Relaxed structures from a DFT study of Ge on B's site at the coherent twin boundary on (111) in BP (F-43m); a rotation twin

They can include metastable forms, forms that only their symmetry keeps from distorting, and reference structures, such as a clean host or a free molecule. Many lattices were held, and may come from another functional. Learned potentials proposed many of the starting structures, and made any amorphous part.

A periodic cell with the fault and a point defect at one site (167 B, 1 Ge and 168 P atoms, charge +1), relaxed in r2SCAN:
336
Lattice="9.6139 -5.5506 0 0 11.1011 0 0 0 36.678" pbc="T T T"
P 4.809 -2.775 1.926
P 8.014 -2.775 1.926
P 0.002 0 1.927
P 3.206 0 1.927
P 6.411 0 1.927
P 1.604 2.775 1.927
P 4.809 2.775 1.927
P 8.013 2.776 1.926
P 0.002 5.551 1.926
P 3.206 5.551 1.927
P 6.411 5.551 1.926
P 1.604 8.326 1.926
B 6.411 -3.7 2.577
B 1.604 -0.925 2.58
B 4.809 -0.925 2.58
B 8.014 -0.925 2.579
B 0.002 1.851 2.58
B 3.207 1.851 2.58
B 6.411 1.85 2.58
B 1.604 4.626 2.58
B 4.809 4.626 2.58
B 8.013 4.626 2.579
B 0.002 7.401 2.577
B 3.206 7.402 2.579
P 6.411 -3.7 4.535
P 1.604 -0.925 4.54
P 4.809 -0.925 4.54
P 8.014 -0.925 4.539
P 0.001 1.851 4.54
P 3.206 1.85 4.54
P 6.411 1.85 4.54
P 1.604 4.626 4.54
P 4.809 4.626 4.54
P 8.012 4.625 4.539
P 0.002 7.401 4.535
P 3.206 7.402 4.539
B 8.011 -4.625 5.19
B 6.412 -1.852 5.189
B 3.206 -1.849 5.193
B 1.604 0.926 5.194
B 4.809 0.925 5.193
B 8.016 0.926 5.19
B 0.002 3.701 5.194
B 3.206 3.701 5.194
B 6.411 3.701 5.193
B 1.603 6.478 5.189
B 4.81 6.478 5.189
B 0.001 9.249 5.19
P 6.413 -1.854 7.147
P 8.018 0.925 7.147
P 9.613 3.696 7.147
P 1.602 6.48 7.147
P 4.811 6.48 7.147
P 8.008 6.476 7.147
P 3.206 -1.851 7.153
P 1.601 0.924 7.153
P 4.81 0.924 7.153
P 0.001 3.701 7.153
P 3.206 3.703 7.153
P 6.411 3.701 7.153
B 4.81 -2.773 7.808
B 8.014 -2.777 7.808
B 3.206 -0.001 7.808
B 6.42 -0.006 7.793
B 1.603 2.776 7.808
B 4.809 2.776 7.808
B 8.012 2.773 7.808
B 9.605 5.545 7.793
B 0.004 5.551 7.808
B 3.206 5.562 7.793
B 6.408 5.551 7.808
B 1.602 8.328 7.808
P 4.812 -2.773 9.794
P 8.013 -2.779 9.794
P 3.206 -0.008 9.794
P 6.432 -0.013 9.767
P 1.596 2.78 9.794
P 4.816 2.78 9.794
P 8.013 2.771 9.794
P 9.593 5.538 9.767
P 0.005 5.553 9.794
P 3.206 5.576 9.767
P 6.407 5.552 9.794
P 1.6 8.328 9.794
B 1.577 0.91 10.414
B 4.835 0.91 10.414
B 3.206 3.731 10.415
B 6.415 -1.855 10.458
B 9.611 -1.848 10.458
B 8.019 0.923 10.458
B 6.414 3.702 10.459
B 9.61 3.696 10.458
B 1.602 6.482 10.458
B 4.81 6.482 10.458
B 8.007 6.474 10.458
B 3.206 9.247 10.458
P 1.409 0.813 12.346
P 5.002 0.812 12.346
P 3.205 3.923 12.346
P 6.433 -1.875 12.424
P 9.613 -1.849 12.419
P 8.046 0.918 12.424
P 6.412 3.701 12.419
P 9.592 3.675 12.424
P 1.593 6.507 12.424
P 4.818 6.507 12.424
P 7.98 6.468 12.424
P 3.205 9.248 12.419
B 6.41 -3.701 13.089
B 9.559 -3.7 13.088
B 4.834 -0.974 13.088
B 8.017 -0.928 13.088
Ge 3.205 1.849 13.091
B 6.466 1.851 13.088
B 8.007 4.622 13.088
B 1.575 4.673 13.088
B 4.836 4.672 13.088
B 0.001 7.401 13.089
B 3.206 7.406 13.088
B 1.576 10.127 13.088
P 6.41 -3.701 15.055
P 9.607 -3.706 15.059
P 4.815 -0.929 15.059
P 8.015 -0.927 15.053
P 6.417 1.844 15.059
P 1.604 4.634 15.059
P 4.806 4.634 15.059
P 8.008 4.623 15.053
P 0 7.4 15.055
P 3.205 7.405 15.053
P 1.594 10.172 15.059
P 3.205 1.85 15.296
B 8.01 -2.775 15.713
B 6.414 -0.004 15.713
B 9.612 0.001 15.713
B 8.013 2.775 15.713
B 9.609 5.547 15.713
B 3.205 5.556 15.713
B 6.411 5.551 15.713
B 1.602 8.323 15.713
B 4.807 8.323 15.713
B 3.205 -0.038 15.756
B 1.57 2.793 15.756
B 4.839 2.793 15.756
P 8.01 -2.775 17.679
P 3.204 -0.023 17.71
P 6.411 -0.002 17.678
P 9.612 0.001 17.679
P 1.583 2.786 17.71
P 4.825 2.785 17.71
P 8.013 2.775 17.68
P 9.611 5.549 17.678
P 3.204 5.553 17.678
P 6.411 5.551 17.679
P 1.602 8.323 17.68
P 4.807 8.323 17.679
B 8.011 -4.625 18.331
B 6.408 -1.852 18.331
B 9.601 -1.844 18.348
B 1.598 0.922 18.337
B 4.81 0.922 18.337
B 8.011 0.926 18.331
B 3.204 3.704 18.337
B 6.422 3.707 18.348
B 1.601 6.474 18.331
B 4.808 6.474 18.331
B 0.001 9.25 18.331
B 3.204 9.235 18.348
P 8.011 -4.626 20.295
P 6.408 -1.851 20.295
P 9.607 -1.848 20.304
P 1.6 0.923 20.299
P 4.808 0.923 20.299
P 8.011 0.925 20.295
P 3.204 3.702 20.299
P 6.415 3.703 20.304
P 1.602 6.475 20.295
P 4.807 6.475 20.295
P 3.204 9.243 20.304
P 0 9.25 20.295
B 9.612 -3.7 20.948
B 4.807 -0.928 20.948
B 3.204 1.849 20.946
B 6.41 1.85 20.948
B 1.6 4.626 20.948
B 4.808 4.626 20.948
B -0.001 7.4 20.946
B 6.409 7.4 20.946
B 1.602 10.173 20.948
B 8.007 -0.924 20.951
B 8.015 4.627 20.951
B 3.204 7.396 20.951
P 9.613 -3.701 22.91
P 4.807 -0.926 22.91
P 8.009 -0.925 22.911
P 3.204 1.849 22.908
P 6.409 1.849 22.91
P 1.601 4.625 22.91
P 4.807 4.625 22.909
P 8.013 4.626 22.911
P -0.001 7.4 22.908
P 3.204 7.398 22.911
P 6.409 7.4 22.908
P 1.601 10.175 22.91
B 8.01 -2.776 23.56
B 0 -0.001 23.562
B 3.204 -0.001 23.559
B 6.408 -0.001 23.561
B 9.613 -0.001 23.56
B 1.602 2.774 23.559
B 4.806 2.774 23.559
B 8.012 2.775 23.56
B 3.204 5.549 23.561
B 6.409 5.55 23.56
B 1.602 8.324 23.56
B 4.806 8.324 23.56
P 4.807 -2.776 25.519
P 8.011 -2.776 25.519
P 0 0 25.52
P 3.204 0 25.519
P 6.408 0 25.52
P 1.602 2.775 25.519
P 4.806 2.775 25.519
P 8.011 2.775 25.519
P 3.204 5.55 25.52
P -0.001 5.55 25.519
P 6.409 5.55 25.519
P 1.602 8.325 25.519
B 8.011 -4.626 26.172
B 3.204 -1.851 26.171
B 6.409 -1.851 26.172
B 1.602 0.925 26.172
B 4.806 0.925 26.172
B 8.011 0.925 26.172
B -0.001 3.7 26.171
B 3.204 3.7 26.172
B 6.409 3.7 26.171
B 1.602 6.475 26.172
B 4.806 6.475 26.172
B 0 9.25 26.172
P 8.011 -4.626 28.156
P 3.204 -1.851 28.155
P 6.409 -1.851 28.156
P 1.602 0.925 28.156
P 4.806 0.925 28.156
P 8.011 0.925 28.156
P 0 3.7 28.155
P 3.204 3.7 28.156
P 6.409 3.7 28.155
P 1.602 6.475 28.156
P 4.807 6.475 28.156
P 0 9.251 28.156
B 4.807 -2.776 28.812
B 8.011 -2.776 28.812
B 0 0 28.812
B 3.204 0 28.812
B 6.409 0 28.812
B 1.602 2.775 28.812
B 4.807 2.775 28.812
B 8.011 2.775 28.812
B 0 5.55 28.812
B 3.204 5.55 28.812
B 6.409 5.55 28.812
B 1.602 8.326 28.812
P 4.807 -2.776 30.769
P 8.012 -2.776 30.769
P 0 0 30.77
P 3.205 0 30.769
P 6.409 0 30.77
P 1.603 2.775 30.769
P 4.807 2.775 30.769
P 8.012 2.775 30.769
P 0 5.55 30.769
P 3.205 5.55 30.77
P 6.409 5.55 30.769
P 1.603 8.325 30.769
B 6.41 -3.701 31.421
B 1.603 -0.925 31.421
B 4.807 -0.925 31.421
B 8.012 -0.925 31.421
B 0 1.85 31.421
B 3.205 1.85 31.421
B 6.41 1.85 31.421
B 1.603 4.625 31.421
B 4.807 4.625 31.421
B 8.012 4.625 31.421
B 0 7.4 31.421
B 3.205 7.401 31.421
P 6.41 -3.7 33.381
P 1.603 -0.925 33.381
P 4.808 -0.925 33.381
P 8.012 -0.925 33.381
P 0.001 1.85 33.381
P 3.205 1.85 33.381
P 6.41 1.85 33.381
P 1.603 4.625 33.381
P 4.808 4.625 33.381
P 8.012 4.625 33.381
P 0.001 7.401 33.381
P 3.206 7.401 33.381
B 8.013 -4.625 34.033
B 3.206 -1.85 34.033
B 6.41 -1.85 34.033
B 1.603 0.925 34.033
B 4.808 0.925 34.033
B 8.012 0.925 34.033
B 0.001 3.7 34.033
B 3.206 3.701 34.033
B 6.41 3.7 34.033
B 1.603 6.476 34.033
B 4.808 6.476 34.033
B 0.001 9.251 34.033
P 8.013 -4.625 35.993
P 3.206 -1.85 35.993
P 6.411 -1.85 35.993
P 1.604 0.925 35.993
P 4.808 0.925 35.993
P 8.013 0.925 35.993
P 0.002 3.701 35.993
P 3.206 3.701 35.993
P 6.411 3.701 35.993
P 1.604 6.476 35.993
P 4.808 6.476 35.993
P 0.001 9.251 35.993
B 4.808 -2.775 36.645
B 8.013 -2.775 36.645
B 0.001 0 36.645
B 3.206 0 36.645
B 6.411 0 36.645
B 1.604 2.776 36.645
B 4.808 2.776 36.645
B 8.013 2.776 36.645
B 0.002 5.551 36.645
B 3.206 5.551 36.645
B 6.411 5.551 36.645
B 1.604 8.326 36.645

A periodic cell with the fault and a point defect at one site (167 B, 1 Ge and 168 P atoms, charge +1), relaxed in r2SCAN:
336
Lattice="9.6139 -5.5506 0 0 11.1011 0 0 0 36.678" pbc="T T T"
P 8.011 -2.776 1.931
P 3.204 -0.001 1.931
P 6.409 -0.001 1.931
P 1.602 2.774 1.931
P 4.806 2.774 1.931
P 8.011 2.774 1.931
P -0.001 5.55 1.931
P 3.204 5.55 1.931
P 6.409 5.55 1.931
P 1.602 8.325 1.931
P 4.807 8.325 1.931
P 0 11.1 1.931
B 6.409 -3.701 2.583
B 4.806 -0.926 2.583
B 8.011 -0.926 2.583
B 0 1.849 2.584
B 3.204 1.849 2.583
B 6.409 1.85 2.583
B 1.602 4.625 2.583
B 4.806 4.625 2.583
B 8.011 4.625 2.584
B -0.001 7.4 2.584
B 3.204 7.4 2.583
B 1.602 10.175 2.584
P 6.409 -3.701 4.543
P 1.602 -0.926 4.543
P 4.806 -0.926 4.542
P 8.011 -0.925 4.542
P -0.001 1.85 4.543
P 3.204 1.849 4.543
P 6.408 1.85 4.543
P 1.601 4.625 4.542
P 4.806 4.625 4.542
P 8.011 4.625 4.543
P -0.001 7.4 4.543
P 3.204 7.4 4.542
B 8.011 -4.626 5.196
B 3.204 -1.851 5.196
B 6.409 -1.85 5.195
B 1.601 0.925 5.196
B 4.806 0.924 5.195
B 8.01 0.925 5.195
B -0.001 3.7 5.196
B 3.203 3.7 5.195
B 6.408 3.7 5.196
B 1.602 6.476 5.195
B 4.806 6.475 5.195
B -0.001 9.251 5.196
P 8.011 -4.626 7.155
P 3.204 -1.851 7.154
P 6.409 -1.85 7.153
P 9.613 -1.85 7.154
P 1.601 0.925 7.155
P 4.806 0.924 7.153
P 8.01 0.925 7.153
P 3.203 3.7 7.153
P 6.407 3.7 7.154
P 9.613 3.7 7.155
P 1.602 6.476 7.153
P 4.806 6.474 7.153
B 4.809 -2.777 7.806
B 8.01 -2.775 7.808
B -0.001 0 7.811
B 3.204 0 7.808
B 6.408 0 7.81
B 1.602 2.775 7.808
B 4.803 2.773 7.806
B 8.011 2.775 7.808
B -0.001 5.554 7.806
B 3.204 5.55 7.81
B 6.408 5.55 7.808
B 1.601 8.326 7.808
P 4.813 -2.779 9.786
P 8.011 -2.773 9.792
P -0.001 0 9.796
P 3.206 -0.001 9.792
P 6.409 0 9.794
P 1.601 2.778 9.792
P 4.799 2.771 9.786
P 8.008 2.774 9.792
P 6.406 5.549 9.792
P -0.001 5.559 9.786
P 3.204 5.551 9.794
P 1.604 8.325 9.792
B 3.214 -1.856 10.438
B -0.001 3.713 10.438
B 6.398 3.695 10.438
B 8.01 -4.625 10.453
B 6.41 -1.85 10.454
B 1.602 0.926 10.453
B 4.805 0.924 10.454
B 8.01 0.927 10.454
B 3.202 3.701 10.454
B 1.602 6.477 10.454
B 4.807 6.474 10.454
B -0.001 9.25 10.453
P 8.003 -4.621 12.412
P 3.226 -1.862 12.386
P 6.412 -1.849 12.413
P 1.61 0.93 12.412
P 4.806 0.922 12.413
P 8.009 0.928 12.413
P 0 3.726 12.386
P 3.201 3.702 12.413
P 6.387 3.688 12.386
P 1.604 6.478 12.413
P 4.807 6.473 12.413
P 0 9.242 12.412
B 1.628 -0.94 13.026
B 0 1.881 13.026
B 7.985 4.61 13.026
B 6.405 -3.698 13.072
B 4.812 -0.926 13.071
B 8.01 -0.919 13.071
B 6.405 1.846 13.071
B 3.208 1.853 13.072
B 1.604 4.632 13.071
B 4.801 4.624 13.071
B 0 7.397 13.072
B 3.208 7.397 13.071
P 6.407 -3.699 15.035
P 1.796 -1.036 14.961
P 4.84 -0.931 15.04
P 8.002 -0.893 15.04
P 6.387 1.826 15.04
P 3.207 1.852 15.035
P 0 2.074 14.961
P 7.818 4.514 14.961
P 4.774 4.619 15.04
P 1.613 4.658 15.04
P 0 7.399 15.035
P 3.227 7.377 15.04
B 4.812 -2.777 15.704
B 7.983 -2.727 15.704
Ge 0 0.001 15.707
B 3.26 0.001 15.704
B 6.41 0.001 15.705
B 7.985 2.728 15.704
B 1.631 2.823 15.704
B 4.802 2.773 15.704
B 0 5.557 15.704
B 3.205 5.551 15.705
B 6.354 5.552 15.704
B 1.629 8.278 15.704
P 4.811 -2.777 17.669
P 8.014 -2.766 17.675
P 3.213 -0.005 17.675
P 6.41 0.001 17.671
P 1.602 2.785 17.675
P 4.804 2.774 17.669
P 8.004 2.773 17.675
P 6.403 5.545 17.675
P 0.001 5.555 17.669
P 3.206 5.551 17.671
P 1.612 8.323 17.675
P 0.001 0.001 17.913
B 3.211 -1.853 18.33
B 6.409 -1.849 18.329
B 4.81 0.926 18.329
B 8.012 0.924 18.329
B 0.001 3.707 18.33
B 3.207 3.702 18.329
B 6.405 3.698 18.33
B 1.604 6.474 18.329
B 4.806 6.477 18.329
B 7.98 -4.606 18.373
B 1.636 0.944 18.373
B 0.001 9.214 18.373
P 7.994 -4.614 20.327
P 3.209 -1.851 20.295
P 6.41 -1.848 20.296
P 1.623 0.937 20.327
P 4.81 0.926 20.296
P 8.013 0.924 20.296
P 0.002 3.703 20.295
P 3.208 3.702 20.296
P 6.409 3.7 20.295
P 1.604 6.474 20.296
P 4.807 6.477 20.296
P 0.002 9.23 20.327
B 4.809 -0.923 20.947
B 8.012 -0.925 20.947
B 6.412 1.85 20.947
B 1.605 4.625 20.947
B 4.809 4.627 20.947
B 3.205 7.401 20.947
B 6.398 -3.693 20.964
B 1.608 -0.927 20.954
B 0.002 1.855 20.954
B 3.219 1.858 20.964
B 8.009 4.624 20.954
B 0.002 7.387 20.964
P 6.405 -3.697 22.921
P 1.606 -0.926 22.915
P 4.809 -0.924 22.911
P 8.014 -0.925 22.911
P 0.002 1.853 22.915
P 3.213 1.854 22.921
P 6.412 1.85 22.911
P 1.605 4.626 22.911
P 4.809 4.626 22.911
P 8.012 4.625 22.915
P 0.002 7.394 22.921
P 3.206 7.401 22.911
B 4.805 -2.773 23.567
B 8.012 -2.774 23.565
B 0.002 0 23.563
B 3.209 0.001 23.565
B 6.411 0 23.562
B 1.606 2.777 23.565
B 4.813 2.778 23.567
B 8.013 2.774 23.565
B 0.002 5.547 23.567
B 3.207 5.551 23.562
B 6.409 5.552 23.565
B 1.605 8.324 23.565
P 4.807 -2.774 25.526
P 8.014 -2.775 25.525
P 0.002 0 25.523
P 3.207 0 25.524
P 6.412 0 25.523
P 1.605 2.776 25.524
P 4.811 2.776 25.526
P 8.014 2.775 25.524
P 0.002 5.548 25.526
P 3.207 5.551 25.523
P 6.411 5.551 25.524
P 1.605 8.325 25.524
B 8.013 -4.625 26.175
B 6.411 -1.85 26.176
B 3.206 -1.85 26.178
B 1.605 0.925 26.176
B 4.81 0.925 26.176
B 8.014 0.924 26.176
B 0.002 3.699 26.178
B 3.207 3.701 26.176
B 6.412 3.701 26.178
B 1.604 6.475 26.176
B 4.808 6.476 26.176
B 0.002 9.251 26.175
P 8.013 -4.626 28.16
P 3.206 -1.851 28.161
P 6.411 -1.851 28.16
P 1.604 0.925 28.16
P 4.809 0.925 28.16
P 8.013 0.924 28.16
P 0.002 3.699 28.161
P 3.206 3.7 28.16
P 6.411 3.7 28.161
P 1.604 6.475 28.16
P 4.808 6.475 28.16
P 0.002 9.25 28.16
B 4.809 -2.776 28.816
B 8.013 -2.776 28.816
B 0.002 -0.001 28.816
B 3.206 0 28.816
B 6.411 -0.001 28.816
B 1.604 2.775 28.816
B 4.809 2.775 28.816
B 8.014 2.775 28.816
B 0.002 5.55 28.816
B 3.206 5.55 28.816
B 6.411 5.55 28.816
B 1.604 8.325 28.816
P 4.808 -2.776 30.774
P 8.013 -2.776 30.774
P 0.001 -0.001 30.774
P 3.206 -0.001 30.774
P 6.41 -0.001 30.774
P 1.604 2.774 30.774
P 4.808 2.774 30.774
P 8.013 2.774 30.774
P 0.001 5.55 30.774
P 3.206 5.55 30.774
P 6.41 5.55 30.774
P 1.603 8.325 30.774
B 6.41 -3.701 31.425
B 1.603 -0.926 31.425
B 4.808 -0.926 31.425
B 8.013 -0.926 31.425
B 0.001 1.849 31.425
B 3.206 1.849 31.425
B 6.41 1.849 31.425
B 1.603 4.625 31.425
B 4.808 4.624 31.425
B 8.013 4.624 31.425
B 0.001 7.4 31.425
B 3.206 7.4 31.425
P 6.41 -3.702 33.385
P 1.603 -0.926 33.385
P 4.807 -0.926 33.385
P 8.012 -0.926 33.385
P 0.001 1.849 33.385
P 3.205 1.849 33.385
P 6.41 1.849 33.385
P 1.603 4.624 33.385
P 4.807 4.624 33.385
P 8.012 4.624 33.385
P 0 7.399 33.385
P 3.205 7.4 33.385
B 8.012 -4.627 34.037
B 3.205 -1.851 34.037
B 6.41 -1.851 34.037
B 1.603 0.924 34.037
B 4.807 0.924 34.037
B 8.012 0.924 34.037
B 0 3.699 34.037
B 3.205 3.699 34.037
B 6.41 3.699 34.037
B 1.603 6.475 34.037
B 4.808 6.474 34.037
B 0.001 9.25 34.037
P 8.012 -4.627 35.997
P 6.409 -1.851 35.997
P 1.602 0.924 35.997
P 4.807 0.924 35.997
P 8.012 0.924 35.997
P 0 3.699 35.997
P 3.205 3.699 35.997
P 6.409 3.699 35.997
P 1.602 6.474 35.997
P 4.807 6.474 35.997
P 0 9.25 35.997
P 3.205 9.25 35.997
B 4.807 -2.776 36.649
B 8.012 -2.776 36.649
B 3.205 -0.001 36.649
B 6.409 -0.001 36.649
B 1.602 2.774 36.649
B 4.807 2.774 36.649
B 8.012 2.774 36.649
B 0 5.55 36.649
B 3.205 5.55 36.649
B 6.409 5.549 36.649
B 1.602 8.325 36.649
B 0 11.1 36.649

A periodic cell with the fault and a point defect at one site (167 B, 1 Ge and 168 P atoms, charge +1), relaxed in r2SCAN:
336
Lattice="9.6139 -5.5506 0 0 11.1011 0 0 0 36.678" pbc="T T T"
P 4.804 -2.773 1.947
P 6.41 0 1.949
P 4.811 2.778 1.947
P 0 5.546 1.947
P 3.205 5.551 1.949
P 8.004 -2.772 1.952
P 3.212 0.006 1.952
P 1.611 2.778 1.952
P 8.013 2.766 1.952
P 6.403 5.556 1.952
P 1.601 8.317 1.952
P 0.001 0 2.189
B 6.405 -3.697 2.607
B 4.809 -0.926 2.607
B 8.011 -0.923 2.607
B 6.408 1.849 2.607
B 3.21 1.853 2.607
B 1.603 4.627 2.607
B 4.805 4.625 2.607
B 0 7.395 2.607
B 3.207 7.4 2.607
B 1.635 -0.944 2.65
B 0.001 1.887 2.65
B 7.98 4.607 2.65
P 6.407 -3.699 4.572
P 1.621 -0.936 4.604
P 4.809 -0.925 4.573
P 8.011 -0.923 4.573
P 6.408 1.849 4.573
P 0 1.872 4.604
P 3.207 1.852 4.572
P 1.603 4.628 4.573
P 4.805 4.625 4.573
P 7.993 4.615 4.604
P 0 7.399 4.572
P 3.206 7.399 4.573
B 8.008 -4.623 5.231
B 3.218 -1.857 5.241
B 6.411 -1.849 5.225
B 1.606 0.928 5.231
B 4.807 0.924 5.225
B 8.01 0.926 5.225
B 0 3.716 5.241
B 3.203 3.701 5.225
B 6.396 3.693 5.241
B 1.603 6.477 5.225
B 4.807 6.475 5.225
B 0 9.247 5.231
P 8.01 -4.624 7.191
P 3.21 -1.853 7.196
P 6.41 -1.85 7.187
P 1.604 0.927 7.192
P 4.807 0.925 7.187
P 8.011 0.926 7.187
P 0 3.708 7.196
P 3.204 3.701 7.187
P 6.403 3.697 7.196
P 1.602 6.477 7.187
P 4.807 6.476 7.187
P 0 9.249 7.192
B 4.81 -2.777 7.844
B 8.012 -2.773 7.842
B 0 0.001 7.84
B 3.206 -0.001 7.842
B 6.409 0.001 7.84
B 1.602 2.778 7.842
B 4.803 2.774 7.845
B 8.009 2.775 7.842
B 0 5.555 7.845
B 3.204 5.551 7.84
B 6.407 5.55 7.842
B 1.604 8.326 7.842
P 4.809 -2.776 9.827
P 8.011 -2.774 9.826
P 0 0.001 9.825
P 3.205 0 9.826
P 6.409 0.001 9.825
P 1.602 2.777 9.826
P 4.805 2.775 9.827
P 8.011 2.775 9.826
P 0 5.553 9.827
P 3.205 5.551 9.825
P 6.408 5.551 9.826
P 1.603 8.326 9.826
B 8.011 -4.625 10.481
B 3.205 -1.85 10.482
B 6.409 -1.849 10.482
B 1.602 0.926 10.481
B 4.807 0.925 10.482
B 8.011 0.926 10.482
B 0 3.702 10.481
B 3.204 3.701 10.482
B 6.408 3.701 10.482
B 1.603 6.476 10.482
B 4.807 6.476 10.482
B 0 9.251 10.481
P 8.011 -4.625 12.439
P 3.205 -1.849 12.44
P 6.409 -1.849 12.44
P 1.602 0.926 12.439
P 4.807 0.926 12.44
P 8.011 0.926 12.44
P 0 3.702 12.44
P 3.204 3.701 12.44
P 6.409 3.701 12.44
P 1.602 6.477 12.44
P 4.807 6.476 12.44
P 0 9.252 12.439
B 6.409 -3.7 13.09
B 1.602 -0.924 13.09
B 4.807 -0.924 13.091
B 8.011 -0.924 13.09
B 0 1.851 13.09
B 3.204 1.851 13.09
B 6.408 1.851 13.091
B 1.602 4.627 13.091
B 4.806 4.626 13.09
B 8.011 4.626 13.09
B -0.001 7.402 13.09
B 3.204 7.402 13.091
P 6.409 -3.699 15.051
P 1.602 -0.924 15.05
P 4.806 -0.924 15.051
P 8.011 -0.924 15.051
P -0.001 1.851 15.05
P 3.204 1.851 15.05
P 6.408 1.851 15.051
P 1.601 4.627 15.051
P 4.807 4.626 15.051
P 8.011 4.627 15.05
P -0.001 7.402 15.05
P 3.204 7.402 15.051
B 4.806 -2.775 15.702
B 8.011 -2.774 15.702
B -0.001 0.001 15.701
B 3.204 0.001 15.702
B 6.408 0.001 15.701
B 1.601 2.776 15.702
B 4.806 2.776 15.702
B 8.011 2.776 15.702
B -0.001 5.552 15.702
B 3.204 5.551 15.701
B 6.409 5.551 15.702
B 1.602 8.327 15.702
P 4.806 -2.775 17.662
P 8.011 -2.774 17.662
P -0.001 0.001 17.662
P 3.204 0.001 17.662
P 6.408 0.001 17.662
P 1.601 2.776 17.662
P 4.806 2.776 17.662
P 8.011 2.776 17.662
P -0.001 5.552 17.662
P 3.204 5.552 17.662
P 6.409 5.552 17.662
P 1.601 8.327 17.662
B 8.011 -4.625 18.314
B 3.204 -1.849 18.313
B 6.408 -1.849 18.313
B 9.613 -1.849 18.313
B 1.601 0.926 18.314
B 4.806 0.926 18.314
B 8.01 0.926 18.313
B 3.204 3.701 18.313
B 6.408 3.701 18.313
B 9.613 3.701 18.313
B 1.602 6.477 18.314
B 4.806 6.476 18.314
P 8.011 -4.625 20.274
P 3.204 -1.85 20.273
P 6.408 -1.849 20.274
P 1.601 0.926 20.274
P 4.806 0.926 20.274
P 8.011 0.926 20.274
P -0.001 3.701 20.273
P 3.204 3.701 20.274
P 6.408 3.701 20.273
P 1.602 6.476 20.274
P 4.806 6.476 20.274
P -0.001 9.252 20.274
B 6.408 -3.7 20.925
B 1.601 -0.924 20.925
B 4.806 -0.925 20.926
B 8.011 -0.924 20.926
B -0.001 1.851 20.926
B 3.204 1.851 20.925
B 6.408 1.851 20.926
B 9.613 1.851 20.925
B 1.601 4.626 20.926
B 4.806 4.626 20.926
B 8.011 4.626 20.925
B 3.204 7.401 20.926
P 6.409 -3.7 22.885
P 1.602 -0.924 22.885
P 4.806 -0.924 22.885
P 8.011 -0.924 22.885
P 0 1.851 22.885
P 3.204 1.851 22.885
P 6.409 1.851 22.886
P 1.602 4.626 22.886
P 4.806 4.626 22.886
P 8.011 4.626 22.885
P -0.001 7.401 22.885
P 3.204 7.402 22.885
B 4.806 -2.775 23.537
B 8.011 -2.775 23.537
B -0.001 0.001 23.538
B 3.204 0.001 23.537
B 6.409 0.001 23.537
B 1.602 2.776 23.537
B 4.806 2.776 23.538
B 8.011 2.776 23.537
B -0.001 5.551 23.538
B 3.204 5.551 23.538
B 6.409 5.551 23.537
B 1.601 8.326 23.537
P 4.806 -2.775 25.496
P 8.011 -2.775 25.496
P 0 0.001 25.497
P 3.204 0.001 25.496
P 6.409 0.001 25.496
P 1.602 2.776 25.496
P 4.807 2.776 25.496
P 8.011 2.776 25.496
P 0 5.551 25.496
P 3.204 5.551 25.496
P 6.409 5.551 25.496
P 1.602 8.326 25.496
B 3.203 -1.849 26.149
B 0 3.7 26.149
B 6.41 3.701 26.149
B 8.011 -4.625 26.151
B 6.409 -1.85 26.15
B 1.602 0.926 26.151
B 4.807 0.925 26.15
B 8.011 0.926 26.15
B 3.204 3.701 26.15
B 1.602 6.476 26.15
B 4.806 6.476 26.15
B 0 9.251 26.151
P 8.011 -4.625 28.134
P 3.203 -1.849 28.13
P 6.408 -1.849 28.133
P 1.602 0.925 28.134
P 4.807 0.926 28.134
P 8.011 0.925 28.134
P 0 3.699 28.13
P 3.205 3.701 28.134
P 6.41 3.702 28.13
P 1.602 6.475 28.134
P 4.806 6.476 28.133
P 0 9.251 28.134
B 4.803 -2.773 28.788
B 8.011 -2.775 28.791
B 0 0 28.794
B 3.205 0 28.791
B 6.409 0 28.793
B 1.602 2.776 28.791
B 4.81 2.777 28.789
B 8.011 2.776 28.792
B 0 5.547 28.789
B 3.204 5.551 28.793
B 6.409 5.551 28.791
B 1.602 8.326 28.792
P 4.8 -2.772 30.743
P 8.01 -2.774 30.748
P 3.207 0.001 30.748
P 1.604 2.776 30.748
P 4.814 2.779 30.743
P 8.012 2.773 30.748
P 0 5.543 30.743
P 6.408 5.552 30.748
P 1.603 8.323 30.748
P 0 0 30.752
P 6.41 0 30.751
P 3.205 5.55 30.751
B 6.399 -3.694 31.389
B 1.603 -0.926 31.405
B 4.807 -0.924 31.405
B 8.011 -0.926 31.405
B 0 1.851 31.404
B 3.215 1.856 31.389
B 6.411 1.85 31.405
B 1.603 4.624 31.405
B 4.808 4.627 31.405
B 8.011 4.625 31.404
B 0 7.389 31.389
B 3.204 7.401 31.405
P 6.388 -3.688 33.34
P 3.227 1.862 33.34
P 0.001 7.375 33.34
P 1.611 -0.93 33.366
P 4.807 -0.922 33.367
P 8.01 -0.928 33.367
P 6.413 1.849 33.367
P 0.001 1.859 33.366
P 1.605 4.623 33.368
P 4.808 4.628 33.367
P 8.005 4.62 33.366
P 3.202 7.399 33.367
B 7.986 -4.61 33.981
B 3.209 -1.853 34.027
B 6.406 -1.846 34.026
B 1.63 0.94 33.981
B 4.813 0.926 34.026
B 8.011 0.919 34.026
B 0.001 3.704 34.027
B 3.21 3.704 34.026
B 6.406 3.698 34.027
B 1.605 6.47 34.026
B 4.802 6.477 34.026
B 0.001 9.219 33.981
P 7.818 -4.514 35.916
P 1.797 1.036 35.916
P 0.001 9.027 35.916
P 3.208 -1.852 35.99
P 6.388 -1.826 35.995
P 4.84 0.932 35.995
P 8.002 0.893 35.995
P 0.001 3.703 35.99
P 3.227 3.725 35.995
P 6.407 3.699 35.99
P 1.613 6.444 35.995
P 4.775 6.482 35.995
B 4.803 -2.773 36.659
B 7.986 -2.727 36.659
Ge 0.001 0 36.661
B 3.261 -0.001 36.659
B 6.41 0 36.66
B 7.984 2.728 36.659
B 1.63 2.823 36.659
B 4.812 2.778 36.659
B 0 5.545 36.659
B 6.355 5.549 36.659
B 3.205 5.55 36.66
B 1.631 8.278 36.659
